Relaxed structures: Al0.1875Ga0.8125N/Al0.6875Ga0.3125N on Al0.1875Ga0.8125N(10−10)

Each layer is strained to the substrate's lattice, and an alloy is one quasirandom cell.

Bulk Al0.6875Ga0.3125N, strained in its (10-10) plane (11 Al, 5 Ga and 16 N atoms), relaxed in r2SCAN+rVV10:
32
Lattice="10.284 0 0 0 6.334 0 0 -3.167 5.3632" pbc="T T T"
N 0.704 1.583 0.903
Al 3.85 1.585 0.896
N 5.774 1.586 0.904
Ga 8.999 1.583 0.895
Ga 3.867 4.748 0.905
N 5.842 4.748 0.907
N 0.689 4.752 0.944
Ga 8.988 4.751 0.901
Al 1.302 0.004 1.786
N 3.217 0.034 1.797
Al 6.398 0.007 1.787
N 8.301 0.005 1.776
N 3.207 3.132 1.8
Al 1.29 3.164 1.792
Al 6.41 3.16 1.79
N 8.323 3.162 1.813
N 0.681 -0.037 3.568
Al 3.861 -0.006 3.577
N 5.783 -0.001 3.588
Ga 8.989 -0.005 3.581
N 0.623 3.207 3.567
Al 3.864 3.172 3.575
N 5.778 3.168 3.584
Al 8.984 3.172 3.577
N 8.312 -1.619 4.44
N 3.267 1.585 4.418
N 8.329 1.618 4.435
Al 1.3 -1.589 4.464
N 3.23 -1.586 4.456
Al 6.396 -1.586 4.466
Ga 1.296 1.59 4.458
Al 6.408 1.586 4.459

A superlattice of the two layers (28 Al, 36 Ga and 64 N atoms), relaxed in r2SCAN:
128
Lattice="10.284 0 0 0 6.334 0 0 0 21.6913" pbc="T T T"
N 0.716 1.585 0.918
Ga 3.835 1.587 0.908
N 5.793 1.583 0.865
Ga 9.023 1.581 0.906
Ga 3.848 4.746 0.922
N 5.803 4.75 0.871
Ga 9.009 4.753 0.913
N 0.693 4.748 0.969
Al 1.283 0.004 1.822
N 3.175 0 1.819
Ga 6.429 0.003 1.801
N 8.379 0.004 1.828
Al 1.293 3.162 1.825
Ga 6.419 3.164 1.808
N 8.371 3.163 1.819
N 3.194 3.166 1.869
N 0.683 0.003 3.614
Ga 3.852 0 3.644
N 5.799 0 3.635
N 0.676 3.164 3.61
Al 3.849 3.166 3.646
N 5.744 3.166 3.635
Ga 9.013 3.166 3.646
Ga 9.013 0.001 3.653
N 3.252 1.618 4.545
N 3.252 4.715 4.547
Ga 1.301 1.586 4.564
Ga 6.421 1.589 4.557
N 8.376 1.586 4.566
Ga 1.3 4.747 4.559
Ga 6.42 4.744 4.557
N 8.377 4.747 4.565
N 0.705 1.581 6.429
Ga 3.843 1.583 6.4
N 5.791 1.584 6.394
Ga 9.026 1.582 6.392
N 0.707 4.753 6.429
Ga 3.841 4.752 6.405
N 5.79 4.751 6.394
Ga 9.027 4.752 6.392
Al 1.298 0.001 7.304
Ga 6.423 0 7.316
N 8.372 0 7.302
Al 1.288 3.166 7.301
N 3.175 3.164 7.312
Ga 6.433 3.167 7.309
N 8.381 3.167 7.298
N 3.194 0.003 7.352
N 0.678 0.004 9.087
Al 3.846 0.006 9.133
N 5.741 0.001 9.14
Ga 9.013 0.003 9.128
N 0.685 3.163 9.091
Ga 3.849 3.162 9.136
N 5.797 3.167 9.14
Ga 9.012 3.164 9.127
Ga 1.308 1.58 10.045
N 8.366 1.584 10.04
Ga 1.295 4.753 10.034
N 3.249 4.788 10.022
N 8.375 4.75 10.034
N 3.271 1.546 10.074
Ga 6.408 1.578 10.069
Ga 6.418 4.757 10.059
N 0.683 1.584 11.903
Al 3.844 1.582 11.876
N 5.759 1.587 11.922
Ga 8.994 1.588 11.87
N 5.816 4.749 11.918
Ga 8.992 4.747 11.868
N 0.688 4.752 11.893
Ga 3.848 4.753 11.869
N 8.291 0.002 12.736
N 3.203 0.036 12.772
Al 6.389 0.005 12.774
N 3.195 3.133 12.766
Al 1.282 3.17 12.76
Al 6.401 3.163 12.777
N 8.311 3.166 12.785
Al 1.295 6.333 12.754
N 0.611 3.209 14.535
Al 3.851 3.173 14.543
Al 8.971 3.173 14.547
N 0.669 6.293 14.536
Al 3.849 6.328 14.549
Ga 8.978 6.328 14.547
N 5.765 3.169 14.565
N 5.772 6.332 14.568
Ga 1.283 1.589 15.425
N 3.255 1.586 15.386
Al 6.396 1.587 15.432
N 8.318 1.618 15.404
Al 1.288 4.745 15.435
N 3.218 4.747 15.424
Al 6.384 4.748 15.44
N 8.301 4.716 15.411
Ga 3.854 1.581 17.237
N 5.83 1.581 17.24
Ga 8.979 1.583 17.234
N 0.694 4.75 17.238
Al 3.838 4.752 17.224
N 5.763 4.753 17.237
Ga 8.99 4.75 17.228
N 0.68 1.584 17.279
Al 1.292 3.172 18.122
N 3.206 3.205 18.125
Al 6.387 3.174 18.114
N 8.291 3.173 18.112
Al 1.279 6.33 18.128
N 3.196 6.295 18.129
Al 6.398 6.326 18.117
N 8.312 6.328 18.149
N 0.611 0.035 19.905
Al 3.854 0 19.903
N 5.77 0.001 19.908
Al 8.975 0.002 19.912
N 0.668 3.132 19.905
Al 3.853 3.165 19.902
N 5.776 3.165 19.911
Ga 8.98 3.165 19.918
N 3.2 1.583 20.74
N 8.315 1.546 20.782
Al 1.285 1.577 20.797
Al 6.401 1.58 20.775
N 3.257 4.75 20.755
Ga 1.289 4.756 20.802
Al 6.4 4.753 20.777
N 8.32 4.788 20.781
